Relaxed surfaces of MgSnIr (F-43m)

Miller indices refer to the conventional cell with roughly a = 6.2 Å. A slab's termination, or an adsorbate's site, needn't be the most stable one. Unless it was free, the lattice is the bulk crystal's, which may come from another functional.

A (111) slab with H added as an adsorbate (HIr6Mg6Sn6), relaxed in RPBE with the first 9 atoms held:
19
Lattice="0 7.7632 0 -6.7231 3.8816 0 0 0 19.8094" pbc="T T F"
Sn -4.482 2.588 6.006
Sn 0 2.588 6.006
Sn -2.241 6.469 6.006
Ir 0 0 6.825
Ir -2.241 3.882 6.825
Ir -4.482 7.763 6.825
Mg -2.241 1.294 7.74
Mg -4.482 5.175 7.74
Mg 0 5.175 7.74
Sn -2.198 3.906 9.547
Sn -4.5 7.78 9.541
Sn -6.718 11.621 9.541
Ir -2.231 1.3 10.356
Ir -4.472 5.181 10.356
Ir 0 5.176 10.599
Mg -4.46 2.6 11.275
Mg -6.71 6.452 11.309
Mg -2.249 6.489 11.309
H -6.165 9.379 12.134

A (111) slab with H added as an adsorbate (HIr6Mg6Sn6), relaxed in RPBE with the first 9 atoms held:
19
Lattice="0 7.7632 0 -6.7231 3.8816 0 0 0 19.8094" pbc="T T F"
Mg -4.482 2.588 5.926
Mg 0 2.588 5.926
Mg -2.241 6.469 5.926
Ir -2.241 1.294 6.825
Ir -4.482 5.175 6.825
Ir 0 5.175 6.825
Sn 0 0 7.74
Sn -2.241 3.882 7.74
Sn -4.482 7.763 7.74
Mg -2.208 1.275 9.483
Mg -4.515 5.157 9.483
Mg 0 5.214 9.483
Ir -2.241 3.882 10.454
Ir -4.482 7.763 10.454
Ir 0 0.001 10.605
Sn -4.434 2.56 11.24
Sn 0 2.645 11.239
Sn -2.289 6.442 11.24
H 0 0.007 12.233

A (111) slab with OH added as an adsorbate (HIr6Mg6OSn6), relaxed in RPBE with the first 9 atoms held:
20
Lattice="0 7.7632 0 -6.7231 3.8816 0 0 0 19.8094" pbc="T T F"
Sn -4.482 2.588 6.006
Sn 0 2.588 6.006
Sn -2.241 6.469 6.006
Ir 0 0 6.825
Ir -2.241 3.882 6.825
Ir -4.482 7.763 6.825
Mg -2.241 1.294 7.74
Mg -4.482 5.175 7.74
Mg 0 5.175 7.74
Sn -6.684 3.898 9.457
Sn -2.201 3.902 9.585
Sn -4.547 7.734 9.59
Ir -2.266 9.039 10.319
Ir -4.507 5.152 10.369
Ir -0.021 5.213 10.492
Mg -4.469 10.323 11.298
Mg -0.069 2.458 11.627
Mg -1.074 7.283 12.117
O -0.355 1.101 13.139
H -6.491 4.922 13.909

A (111) slab with OH added as an adsorbate (HIr6Mg6OSn6), relaxed in RPBE with the first 9 atoms held:
20
Lattice="0 7.7632 0 -6.7231 3.8816 0 0 0 19.8094" pbc="T T F"
Sn -4.482 2.588 6.006
Sn 0 2.588 6.006
Sn -2.241 6.469 6.006
Ir 0 0 6.825
Ir -2.241 3.882 6.825
Ir -4.482 7.763 6.825
Mg -2.241 1.294 7.74
Mg -4.482 5.175 7.74
Mg 0 5.175 7.74
Sn -6.648 3.882 9.535
Sn -2.309 3.875 9.534
Sn -4.483 7.661 9.528
Ir -0.002 5.158 10.334
Ir -2.228 9.015 10.334
Ir -4.492 5.217 10.613
Mg -0.081 2.624 11.255
Mg -2.169 6.477 11.279
Mg -4.463 10.139 11.408
O -4.32 3.95 12.553
H -5.048 4.243 13.119

A (111) slab with OH added as an adsorbate (HIr6Mg6OSn6), relaxed in RPBE with the first 9 atoms held:
20
Lattice="0 7.7632 0 -6.7231 3.8816 0 0 0 19.8094" pbc="T T F"
Sn -4.482 2.588 6.006
Sn 0 2.588 6.006
Sn -2.241 6.469 6.006
Ir 0 0 6.825
Ir -2.241 3.882 6.825
Ir -4.482 7.763 6.825
Mg -2.241 1.294 7.74
Mg -4.482 5.175 7.74
Mg 0 5.175 7.74
Sn 0 0.043 9.554
Sn -2.209 3.865 9.551
Sn -4.514 7.746 9.551
Ir -4.455 5.166 10.346
Ir -2.268 9.048 10.346
Ir 0 5.196 10.356
Mg -4.487 2.596 11.281
Mg -2.236 6.477 11.281
Mg 0 2.59 11.65
O 0 2.264 13.483
H 0 2.864 14.238
